Relaxed point defects in MgCd2Te3 (Cc)

Each is one defect in a periodic cell, named by the atoms that it adds and removes. Nearby atoms may have rearranged, and its site needn't be the most stable one. Unless it was free, the lattice is the bulk crystal's, which may come from another functional.

One interstitial Cu atom (Cd32CuMg16Te48, charge +1), relaxed in r2SCAN+rVV10:
97
Lattice="-15.8919 0 -0.0008 -7.946 13.7657 -0.0004 5.3015 0 -14.9964" pbc="T T T"
Mg -2.621 1.144 -14.988
Cd -6.64 3.455 -14.986
Cd 1.33 3.463 -14.976
Cd -10.592 5.739 -14.988
Cd -2.64 5.745 -14.982
Cd -10.596 10.316 -14.976
Cd -2.656 10.331 -14.986
Cd -14.575 12.614 -14.989
Cd -6.606 12.602 -14.982
Te -7.988 1.15 -14.087
Te -0.015 1.149 -14.089
Te -11.898 3.412 -14.071
Te -3.954 3.403 -14.108
Te -11.958 8.03 -14.059
Te -4.008 8.031 -14.069
Te -15.879 10.291 -14.067
Te -7.93 10.289 -14.068
Te -11.899 12.66 -14.076
Te -7.935 5.773 -14.033
Te 0.013 5.772 -14.034
Te -3.954 12.65 -14.03
Cd -7.96 1.148 -11.269
Cd -0.003 1.146 -11.26
Cd -11.939 3.434 -11.251
Cd -3.959 3.431 -11.283
Mg -0.005 5.745 -11.258
Mg -7.965 5.752 -11.26
Mg -11.912 12.627 -11.294
Mg -3.988 12.623 -11.256
Cd -11.923 8.038 -11.235
Cd -3.974 8.026 -11.245
Cd -15.91 10.308 -11.249
Cd -7.947 10.313 -11.247
Te -5.287 1.114 -10.348
Te 2.651 1.114 -10.299
Te -9.263 3.476 -10.342
Te -1.308 3.474 -10.336
Te -13.28 5.74 -10.323
Te -5.338 5.71 -10.333
Te -9.264 8.005 -10.287
Te -1.318 7.992 -10.288
Te -5.283 10.349 -10.321
Te -13.238 10.383 -10.324
Te -17.253 12.616 -10.333
Te -9.305 12.615 -10.342
Mg -5.233 1.156 -7.604
Mg -13.288 1.145 -7.529
Cd -1.314 3.447 -7.519
Cd -9.352 3.464 -7.537
Cd -13.252 5.755 -7.506
Cd -5.223 5.817 -7.53
Mg -17.229 8.028 -7.521
Mg -9.289 8.03 -7.52
Cd -13.186 10.289 -7.52
Cd -5.312 10.328 -7.505
Cd -17.283 12.615 -7.524
Cd -9.252 12.624 -7.524
Te -10.662 1.156 -6.587
Te -2.668 1.151 -6.583
Te -14.552 3.426 -6.574
Te -6.639 3.397 -6.608
Te -6.67 8.023 -6.571
Te -14.611 8.064 -6.572
Te -18.538 10.284 -6.57
Te -10.563 10.311 -6.558
Te -10.595 5.785 -6.539
Te -2.613 5.76 -6.527
Te -6.609 12.646 -6.541
Te -14.588 12.709 -6.52
Cu -6.991 1.206 -5.257
Cd -10.705 1.143 -3.764
Cd -2.646 1.134 -3.758
Cd -14.595 3.427 -3.754
Mg -10.625 5.738 -3.767
Mg -6.651 12.619 -3.765
Cd -6.58 3.532 -3.691
Mg -2.65 5.756 -3.75
Cd -14.558 8.006 -3.746
Cd -6.614 8.041 -3.747
Cd -18.567 10.305 -3.749
Cd -10.596 10.299 -3.733
Mg -14.556 12.52 -3.693
Te -7.975 1.092 -2.853
Te 0.003 1.109 -2.791
Te -11.928 3.482 -2.817
Te -3.932 3.47 -2.813
Te -15.929 5.727 -2.818
Te -8.007 5.754 -2.822
Te -11.909 7.991 -2.782
Te -3.969 7.992 -2.778
Te -15.905 10.308 -2.808
Te -7.935 10.349 -2.815
Te -19.924 12.595 -2.821
Te -11.943 12.608 -2.816
Mg -15.912 1.139 -0.014
Mg -19.875 8.025 0
Mg -11.929 8.023 -0.003

One interstitial Cu atom (Cd32CuMg16Te48, charge -1), relaxed in r2SCAN+rVV10:
97
Lattice="-15.8919 0 -0.0008 -7.946 13.7657 -0.0004 5.3015 0 -14.9964" pbc="T T T"
Cd 1.368 3.476 -14.957
Cd -6.552 12.585 -14.92
Te -0.012 1.15 -14.116
Te -7.991 1.153 -14.094
Te -11.851 3.391 -14.073
Te -3.942 3.405 -14.09
Te -11.926 8.049 -14.093
Te -3.99 8.04 -14.075
Te -15.857 10.301 -14.079
Te -7.925 10.261 -14.064
Te -11.887 12.672 -14.058
Te -7.921 5.759 -14.032
Te 0.027 5.8 -14.039
Te -3.892 12.681 -14.007
Cd -7.914 1.149 -11.267
Cd -0.014 1.144 -11.289
Cd -11.938 3.431 -11.261
Cd -3.975 3.393 -11.26
Mg -7.954 5.731 -11.259
Mg 0.009 5.782 -11.275
Cd -11.903 8.04 -11.272
Cd -3.968 8.024 -11.253
Cd -15.887 10.322 -11.262
Cd -7.947 10.273 -11.257
Mg -11.924 12.66 -11.275
Mg -3.993 12.63 -11.246
Te -1.29 3.503 -10.392
Te -17.256 12.625 -10.369
Te -9.292 12.591 -10.379
Te 2.634 1.121 -10.29
Te -9.267 3.462 -10.35
Te -5.324 5.712 -10.346
Te -13.269 5.751 -10.328
Te -9.259 7.976 -10.269
Te -1.312 8.014 -10.282
Te -5.284 10.344 -10.315
Te -13.213 10.374 -10.347
Te -5.285 1.114 -10.23
Cd -1.231 3.495 -7.571
Cd -17.296 12.595 -7.554
Cd -9.19 12.583 -7.553
Mg -13.304 1.153 -7.507
Cd -9.365 3.456 -7.534
Cd -5.276 5.729 -7.523
Cd -13.247 5.778 -7.493
Mg -17.237 8.017 -7.503
Mg -9.299 8.043 -7.493
Cd -5.325 10.301 -7.483
Cd -13.253 10.352 -7.523
Mg -5.145 1.141 -7.395
Te -2.471 1.163 -6.689
Te -10.676 1.141 -6.592
Te -6.708 3.426 -6.601
Te -6.669 7.997 -6.572
Te -14.613 8.069 -6.572
Te -18.553 10.268 -6.57
Te -10.587 10.316 -6.569
Te -14.664 12.65 -6.58
Te -14.513 3.449 -6.529
Te -2.631 5.747 -6.548
Te -10.598 5.795 -6.532
Te -6.578 12.631 -6.506
Cu -6.435 1.216 -5.061
Cd -4.057 1.111 -4.278
Cd -10.707 1.145 -3.755
Mg -10.625 5.691 -3.759
Mg -2.584 5.794 -3.755
Cd -14.691 3.28 -3.674
Cd -6.482 3.539 -3.659
Cd -6.558 8.017 -3.741
Cd -14.55 8.083 -3.735
Cd -10.506 10.209 -3.73
Cd -18.516 10.378 -3.747
Mg -14.343 12.698 -3.73
Mg -6.732 12.754 -3.705
Te -8.038 1.142 -2.852
Te -0.312 1.105 -2.886
Te -15.834 10.451 -2.86
Te -11.984 3.473 -2.828
Te -15.863 5.748 -2.838
Te -7.999 5.758 -2.824
Te -11.894 7.944 -2.784
Te -3.904 8.034 -2.8
Te -7.852 10.347 -2.822
Te -19.97 12.611 -2.827
Te -3.828 3.574 -2.749
Te -11.785 12.462 -2.703
Mg -15.882 1.139 -0.172
Mg -7.931 1.149 -0.06
Cd -11.918 3.438 -0.011
Cd -15.885 5.732 -0.019
Cd -7.93 5.743 -0.005
Mg -19.85 8.037 -0.026
Mg -11.913 8.007 -0.01
Cd -15.879 10.352 -0.045
Cd -7.946 10.351 -0.004
Cd -19.854 12.64 -0.01

One interstitial Cu atom (Cd32CuMg16Te48, atomic moments summing to 0.5 μB), relaxed in r2SCAN+rVV10:
97
Lattice="-15.8919 0 -0.0008 -7.946 13.7657 -0.0004 5.3015 0 -14.9964" pbc="T T T"
Cd -10.594 5.744 -14.996
Cd -2.644 5.749 -14.977
Mg -14.567 8.037 -14.986
Mg -6.627 8.008 -14.984
Cd -2.663 10.337 -14.98
Cd 1.356 3.467 -14.927
Cd -6.567 12.598 -14.915
Te -0.014 1.147 -14.082
Te -8.03 1.153 -14.129
Te -11.863 3.394 -14.064
Te -3.952 3.396 -14.103
Te -11.947 8.041 -14.053
Te -4.009 8.037 -14.05
Te -15.873 10.307 -14.068
Te -7.934 10.273 -14.06
Te -11.897 12.669 -14.065
Te -7.933 5.759 -14.019
Te 0.01 5.789 -14.023
Te -3.914 12.674 -14.002
Cd -7.985 1.149 -11.311
Cd -0.014 1.14 -11.252
Cd -3.969 3.416 -11.28
Mg -0.005 5.763 -11.25
Cd -15.899 10.311 -11.25
Mg -11.925 12.638 -11.285
Cd -11.929 3.44 -11.243
Mg -7.961 5.741 -11.245
Cd -11.918 8.047 -11.23
Cd -3.975 8.019 -11.227
Cd -7.953 10.29 -11.249
Mg -3.985 12.625 -11.227
Te -5.322 1.115 -10.355
Te -1.308 3.486 -10.351
Te -9.308 12.597 -10.353
Te 2.642 1.121 -10.282
Te -9.262 3.471 -10.319
Te -13.279 5.749 -10.311
Te -5.332 5.707 -10.324
Te -9.263 7.989 -10.264
Te -1.317 8.002 -10.266
Te -5.291 10.344 -10.304
Te -13.231 10.383 -10.315
Te -17.247 12.616 -10.326
Mg -5.218 1.156 -7.587
Mg -13.304 1.152 -7.503
Cd -9.319 3.44 -7.499
Cd -1.258 3.49 -7.526
Cd -13.243 5.768 -7.483
Cd -5.242 5.752 -7.511
Mg -17.228 8.031 -7.491
Mg -9.286 8.028 -7.49
Cd -13.218 10.34 -7.498
Cd -5.308 10.313 -7.475
Cd -17.243 12.63 -7.503
Cd -9.201 12.583 -7.529
Te -2.6 1.154 -6.728
Te -10.668 1.148 -6.573
Te -6.637 3.395 -6.563
Te -6.657 8.001 -6.563
Te -14.603 8.074 -6.562
Te -18.533 10.291 -6.559
Te -10.57 10.306 -6.55
Te -14.532 3.438 -6.516
Te -10.587 5.778 -6.527
Te -2.617 5.76 -6.515
Te -6.591 12.637 -6.495
Te -14.581 12.704 -6.513
Cu -6.347 1.21 -5.017
Cd -3.759 1.119 -4.158
Cd -10.659 1.144 -3.752
Mg -10.695 5.7 -3.757
Cd -14.712 3.26 -3.667
Mg -2.603 5.78 -3.732
Cd -14.559 8.039 -3.732
Cd -6.596 8.036 -3.739
Cd -10.529 10.243 -3.725
Cd -18.612 10.35 -3.736
Mg -14.516 12.551 -3.676
Mg -6.75 12.766 -3.698
Cd -6.593 3.615 -3.643
Te -7.96 1.128 -2.851
Te -0.389 1.098 -2.908
Te -12.001 3.447 -2.822
Te -15.884 5.722 -2.817
Te -8.079 5.806 -2.803
Te -11.915 7.977 -2.762
Te -3.957 7.999 -2.766
Te -15.935 10.34 -2.817
Te -7.885 10.37 -2.802
Te -19.98 12.635 -2.822
Te -3.942 3.575 -2.745
Te -11.931 12.464 -2.726
Mg -15.932 1.135 -0.183
Mg -7.919 1.142 -0.025
Cd -11.937 3.44 -0.003
Cd -15.895 10.33 0
Cd -19.867 12.64 -0.003
